Relaxed structures: amorphous C68H32 at 1.914 g/cm³

A learned potential made each cell by melting and quenching, and DFT then relaxed it at 0 K.

A cell of the glass, at a fixed density (C89H42), relaxed in r2SCAN+rVV10:
131
Lattice="9.879 0 0 0 9.879 0 0 0 9.879" pbc="T T T"
C 6.922 3.183 0.014
C 0.4 6.961 0.047
H 9.036 9.341 0.097
C 7.72 7.376 0.319
H 6.945 9.49 0.292
H 6.954 6.598 0.406
C 3.886 8.683 0.58
H 1.811 0.045 0.842
C 0.817 0.524 0.936
C 3.098 3.92 0.92
C 3.515 7.37 0.912
C 0.617 8.003 0.898
C 4.803 1.076 0.977
C 2.062 3.035 1.016
C 9.691 9.255 0.959
H 8.046 7.59 1.328
C 6.563 2.883 1.444
H 4.56 5.273 1.356
H 8.197 5.282 1.351
H 1.531 8.051 1.46
C 4.321 9.682 1.493
H 9.036 9.338 1.836
C 5.724 1.794 1.854
C 3.826 4.73 1.941
H 5.893 5.825 2.037
C 1.007 1.209 2.244
C 1.877 2.302 2.25
C 7.82 5.01 2.336
C 3.342 7.124 2.282
H 6.507 7.998 2.319
C 7.24 3.615 2.417
H 4.45 4.137 2.618
C 3.007 5.759 2.668
C 6.646 5.886 2.813
H 9.745 4.375 2.851
C 4.245 9.34 2.889
C 5.871 1.321 3.206
C 6.652 7.359 3.195
C 3.489 8.172 3.22
C 8.952 4.948 3.344
C 0.643 0.625 3.432
C 2.663 2.454 3.403
H 3.525 3.09 3.42
C 1.965 5.436 3.444
H 9.709 9.801 3.419
H 1.721 4.394 3.582
C 7.333 3.195 3.749
H 6.214 5.362 3.67
H 5.701 7.472 3.72
C 5.22 0.126 3.751
C 9.54 6.225 3.81
C 1.041 6.395 3.95
C 6.647 2.064 4.126
H 0.309 2.857 4.11
C 7.7 7.98 4.057
C 8.952 7.424 4.298
C 8.405 3.992 4.503
C 1.374 7.641 4.529
C 2.414 1.749 4.56
C 2.854 8.012 4.591
C 1.265 0.955 4.651
C 7.33 9.143 4.773
C 9.494 2.996 4.928
C 0.129 8.238 4.92
C 5.901 9.435 4.879
H 3.564 4.647 5.044
H 9.03 2.03 5.127
H 3.367 7.208 5.139
H 3.002 8.94 5.133
H 6.663 1.739 5.159
H 5.909 4.073 5.196
C 3.312 1.769 5.692
H 5.431 6.926 5.719
C 9.621 9.365 5.687
C 8.216 9.672 5.741
C 8.279 4.777 5.792
C 0.674 0.591 5.93
H 3.589 0.79 6.043
C 3.516 4.288 6.072
C 5.951 4.662 6.103
C 0.235 3.525 6.18
C 3.728 2.839 6.343
C 5.432 9.056 6.266
H 2.608 4.682 6.543
C 9.478 4.718 6.487
C 7.14 5.169 6.503
H 4.435 9.434 6.455
C 5.446 7.548 6.624
H 7.582 7.696 6.578
H 2.03 7.131 6.759
C 7.62 0.316 6.935
C 4.771 4.581 6.936
H 2.263 8.873 6.914
C 0.744 1.372 7.134
H 0.441 6.423 7.111
C 0.838 2.83 7.233
H 5.661 2.504 7.318
C 6.833 7.415 7.323
C 6.407 9.641 7.3
C 4.717 3.04 7.485
C 2.146 7.944 7.47
C 9.85 5.563 7.611
C 4.426 7.025 7.578
H 8.278 0.619 7.737
H 3.466 0.721 7.742
C 7.271 6.01 7.749
C 4.434 5.681 7.854
H 1.236 8.033 8.057
C 8.656 6.115 8.318
C 6.729 8.581 8.296
C 0.53 0.755 8.379
C 3.327 7.707 8.382
H 0.262 9.585 8.383
C 1.162 3.538 8.512
H 6.599 5.632 8.525
C 1.018 4.987 8.599
C 3.835 0.421 8.707
C 4.266 2.857 8.911
C 3.767 5.342 9.019
C 3.725 8.984 9.105
H 6.802 2.297 9.264
H 6.325 3.981 9.449
C 8.893 6.807 9.436
C 4.344 1.48 9.537
C 3.732 4.022 9.504
C 1.464 6.028 9.513
C 0.804 1.375 9.58
C 2.981 6.54 9.561
C 7.077 8.591 9.575
C 1.354 2.682 9.662
H 7.973 3.491 9.848

A cell of the glass, at a fixed density (C89H42), relaxed in r2SCAN+rVV10:
131
Lattice="9.879 0 0 0 9.879 0 0 0 9.879" pbc="T T T"
C 0.822 1.524 0.046
H 5.539 0.162 0.205
C 9.376 1.672 0.272
H 2.24 6.56 0.431
C 2.788 8.552 0.417
H 8.593 8.812 0.414
C 1.391 4.49 0.478
C 6.733 2.728 0.593
C 2.751 4.182 0.639
H 2.773 1.902 0.718
C 2.087 1.053 0.781
C 5.493 3.449 0.781
H 6.91 6.763 0.825
H 9.253 4.241 0.986
C 7.937 6.548 1.143
H 8.123 0.423 1.43
H 4.075 6.37 1.372
C 0.331 4.329 1.513
H 7.937 5.522 1.505
C 8.596 1.422 1.572
C 3.607 8.456 1.619
C 7.444 2.38 1.661
C 4.742 3.067 1.854
C 3.462 3.829 1.916
H 0.318 7.516 1.882
C 4.193 7.228 2.019
H 8.136 7.215 1.984
H 0.461 3.392 2.05
C 2.222 0.497 2.214
H 1.882 6.869 2.223
H 1.516 9.536 2.277
C 3.593 9.594 2.413
C 0.845 6.838 2.549
C 0.346 5.405 2.555
H 2.298 5.289 2.758
C 3.14 4.651 2.924
C 9.076 1.479 3
C 6.988 2.741 3.034
C 5.482 2.346 3.05
H 2.25 2.444 3.174
C 1.832 1.448 3.334
H 7.139 3.803 3.26
C 4.761 7.104 3.276
H 9.715 9.061 3.319
C 4.737 9.632 3.315
C 5.612 0.855 3.514
C 0.368 1.595 3.668
C 0.328 4.976 3.823
C 5.207 8.347 3.839
C 7.841 1.795 3.943
H 5.011 2.822 3.903
H 8.597 7.832 3.872
C 0.818 7.333 4.038
H 0.155 3.957 4.125
C 3.889 4.893 4.122
C 4.836 5.883 4.129
H 2.999 7.725 4.148
C 9.545 8.325 4.11
C 6.835 0.654 4.211
H 2.318 1.08 4.242
C 2.05 8.045 4.541
C 0.786 5.95 4.731
C 6.188 8.299 4.858
C 0.042 1.962 5.046
C 5.917 5.781 5.059
C 7.037 9.381 5.061
C 8.558 2.177 5.224
C 3.502 4.104 5.324
H 7.643 6.907 5.525
C 9.46 8.933 5.467
C 6.423 4.614 5.558
C 6.546 7.015 5.591
C 2.019 8.849 5.634
C 1.487 5.528 5.819
C 4.435 3.179 5.897
C 5.799 3.37 5.906
C 2.283 4.317 5.923
H 4.193 9.144 5.932
H 1.975 1.782 5.964
H 7.413 4.713 5.986
C 8.19 9.122 5.998
C 0.922 1.967 6.118
C 0.715 9.058 6.273
H 4.042 2.3 6.411
C 3.208 9.31 6.353
C 8.043 2.292 6.524
H 3.769 6.572 6.711
C 6.675 2.567 6.788
H 2.16 3.751 6.836
H 2.147 7.181 7.009
C 1.451 6.346 7.059
C 6.292 7.07 7.124
H 0.465 6.769 7.164
H 9.279 4.514 7.272
C 0.422 1.961 7.399
C 8.116 8.714 7.359
H 7.907 5.722 7.54
C 8.933 2.057 7.636
C 4.117 6.016 7.568
C 3.048 9.849 7.572
C 0.606 9.202 7.68
C 8.813 5.269 7.894
C 5.445 6.094 7.881
C 7.001 7.945 7.852
C 6.276 2.502 8.094
C 1.822 5.514 8.212
C 9.266 8.743 8.21
C 1.764 0.053 8.318
H 5.261 2.782 8.312
C 3.204 5.327 8.392
H 5.898 9.864 8.362
C 1.309 1.581 8.504
H 2.221 2.19 8.463
C 3.85 0.392 8.783
H 3.944 1.483 8.812
C 5.908 5.257 8.941
H 6.87 7.897 8.919
C 8.493 1.991 8.986
C 9.417 5.677 9.01
H 1.507 7.61 8.977
H 6.964 5.158 9.13
C 5.162 9.648 9.133
C 7.156 2.316 9.169
C 0.928 5.135 9.185
H 5.039 8.57 9.225
C 3.656 4.609 9.513
C 9.021 8.134 9.548
C 5.052 4.476 9.707
C 2.603 9.869 9.655
C 2.155 7.505 9.822
C 8.876 6.822 9.854

A cell of the glass, at a fixed density (C89H42), relaxed in r2SCAN+rVV10:
131
Lattice="9.879 0 0 0 9.879 0 0 0 9.879" pbc="T T T"
H 7.431 5.04 0.142
H 0.009 5.303 0.113
H 7.973 0.597 0.18
H 2.913 2.471 0.168
H 9.274 9.05 0.213
H 5.217 2.689 0.311
H 0.972 9.779 0.307
C 8.544 2.662 0.477
C 1.136 3.546 0.57
H 3.04 0.401 0.736
C 6.895 7.839 0.839
C 4.773 8.997 0.765
C 0.126 2.7 0.9
H 0.614 7.187 0.874
H 5.852 1.349 0.958
C 8.004 1.317 1.007
C 2.549 3.134 0.971
H 8.045 3.497 0.969
C 3.533 4.3 1.037
H 2.788 8.636 1.239
C 3.493 9.479 1.318
H 5.003 6.55 1.372
H 8.689 6.81 1.413
C 5.964 8.876 1.385
C 6.661 1.358 1.69
C 7.663 6.998 1.72
C 0.292 1.649 1.846
H 6.392 3.489 1.801
C 9.022 0.908 1.994
C 3.68 5.051 2.131
H 3.519 1.753 2.242
C 2.611 2.352 2.285
C 4.665 6.183 2.337
H 3.537 9.758 2.351
C 6.406 0.029 2.475
C 6.592 2.651 2.488
C 1.419 1.461 2.618
C 7.222 6.201 2.798
H 4.121 7.024 2.801
H 7.572 2.884 2.927
H 0.332 5.918 2.993
C 8.868 9.864 3.016
C 2.889 4.624 3.232
C 5.902 5.885 3.177
C 7.565 9.347 3.287
C 2.66 3.311 3.398
C 5.323 0.338 3.456
C 5.57 2.711 3.538
C 1.381 0.501 3.653
C 8.202 5.669 3.724
C 4.811 1.579 3.828
C 9.548 5.616 3.801
C 0.115 9.641 3.88
H 2.069 6.413 3.961
C 4.874 9.161 4.239
C 2.671 0.387 4.293
C 2.49 5.476 4.335
C 7.256 8.587 4.437
C 5.641 3.717 4.541
C 5.728 5.118 4.46
C 3.464 9.142 4.511
H 8.864 2.737 4.583
H 7.731 5.249 4.601
C 3.526 1.565 4.731
C 2.715 2.818 4.738
C 5.817 8.202 4.684
H 3.347 5.742 4.945
C 0.209 4.977 4.988
C 9.621 8.972 5.055
C 1.526 4.728 5.171
H 8.543 1.033 5.26
C 2.977 8.191 5.345
C 8.74 2.075 5.435
C 8.327 8.523 5.376
C 5.201 7.22 5.532
H 1.932 8.094 5.583
C 2.115 3.509 5.738
C 5.454 5.82 5.655
H 3.822 1.325 5.764
C 5.698 3.115 5.816
H 6.002 2.077 5.879
H 0.453 8.931 5.859
H 9.753 6.931 5.986
C 3.895 7.471 6.045
C 9.205 4.985 6.181
C 9.092 6.287 6.544
H 1.455 0.48 6.57
C 8.768 2.558 6.685
H 2.021 3.149 6.756
C 4.884 5.1 6.79
C 7.995 8.262 6.807
C 5.353 3.76 6.952
C 8.717 3.971 6.983
H 5.67 0.122 7.15
C 3.31 6.838 7.174
C 8.157 7.011 7.333
C 3.802 5.579 7.506
C 1.533 0.226 7.635
H 5.739 7.726 7.632
H 0.108 8.57 7.611
C 7.758 9.502 7.557
C 8.817 0.381 7.934
C 2.37 7.584 7.881
C 2.579 9.072 7.94
C 8.668 1.846 7.96
H 5.972 2.073 8.02
C 6.355 9.718 7.963
C 0.235 9.511 8.145
H 1.778 1.159 8.161
C 5.449 3.002 8.15
H 2.854 3.852 8.251
C 8.314 4.131 8.313
C 5.917 8.351 8.504
C 3.156 4.841 8.61
C 7.672 6.577 8.628
C 3.698 9.429 8.56
H 3.922 0.61 8.68
H 6.293 0.582 8.759
C 8.439 2.808 8.904
C 7.833 5.263 9.035
C 1.673 6.948 8.954
C 1.907 5.522 9.155
H 4.129 7.487 9.322
C 4.609 8.471 9.257
C 5.042 3.357 9.362
C 6.919 7.607 9.356
C 0.38 9.048 9.62
C 4.248 4.564 9.678
C 0.96 4.813 9.823
H 4.894 5.446 9.756
C 0.908 7.67 9.825

A cell of the glass, at a fixed density (C89H42), relaxed in r2SCAN+rVV10:
131
Lattice="9.879 0 0 0 9.879 0 0 0 9.879" pbc="T T T"
C 6.655 3.279 0.012
H 7.875 4.906 0.339
C 6.627 8.451 0.339
C 8.641 9.708 0.327
H 6.321 5.803 0.431
C 4.412 1.802 0.511
H 2.099 2.442 0.516
C 9.131 3.181 0.489
H 0.601 0.625 0.698
H 9.43 5.692 0.671
C 2.442 6.378 0.923
C 2.88 9.63 0.932
C 5.756 3.788 0.953
C 3.599 0.843 1.202
C 4.583 3.043 1.17
C 5.781 5.22 1.171
H 1.69 5.758 1.407
H 8.901 7.806 1.413
H 0.537 8.643 1.442
H 8.496 9.816 1.397
C 2.208 2.954 1.463
C 6.327 8.886 1.647
C 9.67 3.466 1.69
C 9.105 5.768 1.695
C 3.144 7.408 1.674
C 4.48 7.272 1.833
C 3.403 3.475 1.867
C 4.946 5.879 1.973
C 8.807 7.019 2.135
H 6.801 9.772 2.055
C 2.559 8.732 2.154
H 3.683 1.031 2.263
C 1.071 3.082 2.29
C 5.246 8.419 2.302
C 1.105 8.747 2.34
C 9.211 4.624 2.428
C 3.419 4.291 3.077
C 4.25 5.345 3.156
C 8.53 7.401 3.43
C 3.292 9.108 3.429
C 4.644 9.08 3.4
C 0.498 8.909 3.533
H 9.033 1.214 3.577
H 7.271 2.758 3.609
C 1.265 3.253 3.636
H 5.258 3.299 3.768
C 9.149 4.495 3.836
C 8.95 8.7 3.78
H 3.336 1.621 4.051
H 5.448 6.79 4.131
C 8.165 0.96 4.183
C 7.151 1.86 4.212
C 2.634 3.673 4.206
H 1.883 6.421 4.242
H 5.23 9.433 4.223
C 0.093 3.516 4.422
C 4.62 6.133 4.374
C 8.018 6.652 4.503
C 8.104 9.477 4.566
C 3.503 2.479 4.702
C 4.98 2.84 4.714
C 8.324 5.288 4.672
C 1.301 8.852 4.747
C 2.622 9.142 4.671
H 3.828 6.748 4.804
C 5.951 1.743 4.948
H 4.974 5.462 5.151
C 1.737 5.955 5.218
C 2.39 4.611 5.403
H 5.156 3.606 5.475
C 7.347 7.372 5.539
C 7.188 8.793 5.456
H 3.23 9.108 5.574
H 3.168 2.186 5.701
C 9.646 2.937 5.671
C 7.892 4.654 5.839
C 5.651 0.81 5.9
H 1.372 1.518 5.939
H 3.358 4.791 5.864
C 0.804 8.195 5.983
H 1.854 4.015 6.129
H 9.614 8.359 6.112
C 8.426 3.409 6.204
C 1.126 6.7 6.167
C 6.205 9.429 6.245
C 0.434 1.887 6.329
H 4.705 1.003 6.387
C 6.635 6.627 6.491
C 6.857 5.239 6.587
H 1.285 8.683 6.833
C 7.755 2.652 7.15
C 5.471 8.663 7.238
C 5.649 7.257 7.296
C 6.057 4.394 7.385
C 9.729 1.293 7.476
H 0.93 4.042 7.528
C 0.704 6.225 7.498
C 6.501 3.088 7.621
C 8.4 1.592 7.758
H 3.683 3.309 7.75
C 4.853 5 7.936
H 9.45 7.982 7.915
H 2.549 2.161 7.986
C 2.882 1.133 8.074
C 3.698 4.324 8.108
C 1.095 4.92 8.148
C 4.79 6.447 8.058
C 4.477 9.226 8.074
C 4.201 0.79 8.231
C 9.772 7.008 8.234
C 1.896 0.234 8.503
C 0.547 0.497 8.478
H 7.773 8.756 8.455
H 7.898 1.125 8.584
H 8.257 4.161 8.713
C 2.501 4.853 8.82
C 3.752 7.01 8.805
C 3.592 8.4 8.776
C 6.076 2.478 8.876
H 0.41 4.791 8.987
C 5.008 1.659 9.112
H 9.389 6.689 9.191
C 2.861 6.114 9.544
C 7.658 8.974 9.508
C 2.439 9.072 9.462
H 2.335 4.108 9.608
H 1.663 8.324 9.629
C 7.987 3.944 9.745
C 9.827 0.287 9.777
H 9.56 2.407 9.755
H 5.949 7.743 9.761

A cell of the glass, at a fixed density (C90H42), relaxed in r2SCAN+rVV10:
132
Lattice="9.9145 0 0 0 9.9145 0 0 0 9.9145" pbc="T T T"
C 4.957 0.391 0.144
H 7.879 0.981 0.116
C 3.14 2.065 0.088
C 8.549 6.932 0.113
C 9.68 2.116 0.17
C 3.402 8.383 0.265
C 1.546 3.942 0.527
H 5.997 7.739 0.603
C 8.488 1.642 0.727
C 6.937 5.051 0.683
H 9.361 7.412 0.675
H 4.183 5.309 0.879
C 0.474 3.044 0.958
H 3.265 2.219 1.163
C 5.609 3.053 1.164
C 1.471 5.157 1.197
C 7.578 6.368 1.169
C 6.509 7.45 1.516
H 8.001 8.93 1.501
C 6.254 4.224 1.579
H 0.484 5.284 1.603
C 4.926 0.448 1.692
C 3.11 8.568 1.7
C 3.839 5.499 1.885
C 8.046 1.917 2.03
C 6.333 0.07 2.087
H 9.233 0.095 2.131
C 2.439 5.983 2.075
H 0.391 8.625 2.102
C 7.116 8.721 2.104
C 5.355 1.942 2.152
H 5.744 7.057 2.183
C 6.744 1.333 2.324
H 8.771 4.954 2.324
C 0.236 2.972 2.361
C 8.484 6.002 2.383
H 9.383 6.615 2.408
C 2.436 7.542 2.421
C 3.777 9.617 2.431
C 9.799 9.341 2.755
C 8.954 2.496 2.921
C 5.924 4.635 2.957
C 4.57 5.22 2.955
H 4.828 2.216 3.069
H 0.671 0.023 3.212
C 1.379 3.014 3.286
H 6.611 5.34 3.403
C 1.977 5.419 3.416
H 8.028 6.138 3.353
C 7.587 8.479 3.51
H 5.93 3.773 3.617
H 1.6 2.027 3.7
H 5.79 9.81 3.721
C 2.098 4.019 3.763
C 2.01 7.689 3.756
C 8.943 8.631 3.758
H 4.162 5.454 3.925
C 3.772 9.856 3.854
C 1.707 6.396 4.292
C 8.892 2.524 4.451
H 2.852 3.782 4.506
C 6.751 7.95 4.537
C 5.075 9.738 4.531
H 7.471 0.389 4.731
C 1.82 8.826 4.664
H 9.51 1.684 4.809
H 9.439 3.414 4.751
C 2.693 9.904 4.814
C 5.388 8.243 4.916
C 9.457 8.109 4.959
C 6.902 1.232 5.088
C 7.55 2.44 5.134
C 5.539 1.05 5.317
H 1.437 6.226 5.32
C 7.387 7.029 5.368
C 0.702 8.781 5.49
C 6.824 3.531 5.646
C 8.743 7.139 5.64
C 4.674 7.256 5.597
C 4.757 2.176 5.724
C 6.66 5.915 5.806
C 2.536 0.914 5.931
C 5.41 3.452 5.852
C 5.265 5.946 5.858
H 3.659 7.457 5.922
C 7.443 4.749 5.966
C 3.391 2.085 6.174
C 4.683 4.66 6.213
C 8.764 4.876 6.459
C 9.309 6.168 6.517
C 0.442 9.702 6.512
C 1.389 0.792 6.794
C 3.495 4.466 6.944
C 2.938 3.151 6.969
C 9.48 3.825 7.079
H 9.028 2.844 7.155
H 8.316 0.31 7.263
C 9.12 9.491 7.269
C 0.486 6.426 7.359
C 0.84 4.053 7.539
C 1.362 5.352 7.6
C 2.777 5.525 7.665
H 6.398 3.156 7.832
C 1.159 1.677 7.938
C 1.831 3.006 7.983
H 5.401 7.184 8.072
C 0.459 7.611 8.127
C 9.086 8.364 8.092
H 4.452 1.545 8.324
H 5.199 5.471 8.369
H 4.282 9.088 8.406
C 3.37 6.541 8.466
H 7.665 5.11 8.575
C 4.841 6.448 8.653
H 9.684 0.44 8.874
C 0.23 1.412 8.901
C 6.345 3.46 8.864
C 8.135 7.938 8.996
H 7.171 8.439 9.035
C 1.348 7.926 9.107
H 3.311 4.04 9.261
C 7.08 4.563 9.299
C 2.667 7.453 9.271
C 4.511 1.707 9.403
C 2.505 3.335 9.446
C 4.207 9.202 9.487
H 9.072 6.087 9.562
C 5.513 2.768 9.731
H 5.085 6.604 9.693
H 6.009 0.257 9.752
H 1.063 8.738 9.774
H 2.467 1.209 9.898

A cell of the glass, at a fixed density (C89H42), relaxed in r2SCAN+rVV10:
131
Lattice="9.879 0 0 0 9.879 0 0 0 9.879" pbc="T T T"
C 5.951 6.383 0.008
C 8.54 6.559 0.099
C 7.195 7.289 0.16
C 2.025 9.064 0.283
C 7.637 0.554 0.421
C 3.365 4.77 0.412
C 4.698 7.19 0.431
C 8.537 4.151 0.533
H 6.026 5.563 0.737
C 0.953 6.98 0.708
C 2.306 7.652 0.727
C 4.314 2.543 0.762
H 1.078 4.837 0.833
C 8.457 2.88 0.943
H 6.814 0.946 1.023
C 0.637 1.117 1.122
H 8.216 9.768 1.062
C 8.901 5.49 1.166
H 7.139 7.746 1.152
C 1.636 0.063 1.272
C 0.604 5.671 1.373
H 5.043 0.475 1.579
C 4.517 7.673 1.673
C 3.327 4.924 1.82
C 3.014 7.48 2.039
H 8.389 5.692 2.114
C 4.386 2.76 2.153
H 7.865 1.444 2.337
C 0.049 1.652 2.339
C 8.512 2.327 2.311
C 5.356 0.607 2.595
C 3.524 3.819 2.647
H 7.36 4.096 2.612
C 2.768 6.084 2.563
C 1.988 9.572 2.649
C 1.283 5.708 2.784
H 8.084 7.763 2.779
C 5.384 7.99 2.835
H 8.108 9.517 3.005
C 2.521 8.395 3.056
C 5.197 1.986 3.184
H 5.5 5.935 3.231
C 7.718 3.291 3.255
H 0.772 6.505 3.337
H 9.566 8.57 3.277
C 5.545 9.383 3.318
C 8.478 8.571 3.393
C 0.573 1.288 3.627
H 3.227 6.076 3.558
C 5.694 6.919 3.635
C 1.641 0.431 3.778
C 1.422 4.549 3.768
C 2.664 3.843 3.894
H 4.511 1.837 4.03
C 6.42 2.801 4.012
H 8.327 3.769 4.014
H 4.928 4.451 4.082
C 5.809 4.079 4.574
C 2.53 8.257 4.565
H 9.464 5.059 4.683
C 9.752 1.478 4.807
H 8.843 2.03 4.759
C 0.506 4.499 4.804
C 5.771 9.546 4.768
H 1.732 7.567 4.884
C 8.123 8.394 4.853
C 6.056 7.087 5.006
H 3.46 7.849 4.975
C 2.189 9.688 5.077
C 2.97 3.403 5.199
H 8.525 7.431 5.173
H 4.788 9.346 5.23
H 3.15 0.321 5.267
C 6.778 2.069 5.308
C 6.618 8.408 5.306
H 3.978 3.083 5.439
H 8.635 9.154 5.444
C 6.319 0.841 5.588
C 6.318 4.787 5.609
C 0.234 0.931 6.032
C 6.018 6.151 6.009
C 0.773 3.932 6.055
C 7.644 2.856 6.247
C 1.347 0.073 6.332
C 2.11 3.573 6.297
C 7.51 4.311 6.266
C 6.601 8.754 6.722
H 0.107 6.502 6.751
C 6.523 0.246 6.894
C 8.565 4.927 6.893
C 8.759 2.563 6.984
H 8.375 7.115 7.005
C 9.567 3.847 7.147
C 9.495 1.352 7.216
H 2.412 5.947 7.24
C 9.032 6.308 7.27
C 6.151 6.518 7.434
H 3.42 7.834 7.38
H 3.777 1.105 7.627
C 2.66 3.844 7.657
C 6.554 7.869 7.739
C 1.395 9.848 7.748
H 5.546 2.567 7.82
C 2.675 5.227 8.009
H 0.199 3.856 8.113
C 6.574 0.736 8.174
C 0.343 0.859 8.343
H 5.51 4.737 8.421
C 3.057 8.037 8.383
C 5.855 5.76 8.512
C 3.561 1.575 8.588
C 3.243 3.012 8.574
C 5.935 1.997 8.666
C 2.147 9.016 8.681
C 9.34 6.272 8.755
H 8.19 2.123 8.87
H 0.136 5.448 8.931
C 6.984 8.346 8.989
H 2.722 1.089 9.058
C 7.08 9.719 9.144
H 6.567 2.68 9.224
C 3.079 5.688 9.239
H 8.426 4.244 9.335
H 9.667 8.436 9.372
C 3.337 7.119 9.541
C 4.739 1.53 9.556
C 0.026 1.251 9.695
C 9.773 7.417 9.729
C 8.51 1.765 9.839
H 4.901 0.505 9.876
C 3.605 3.483 9.854
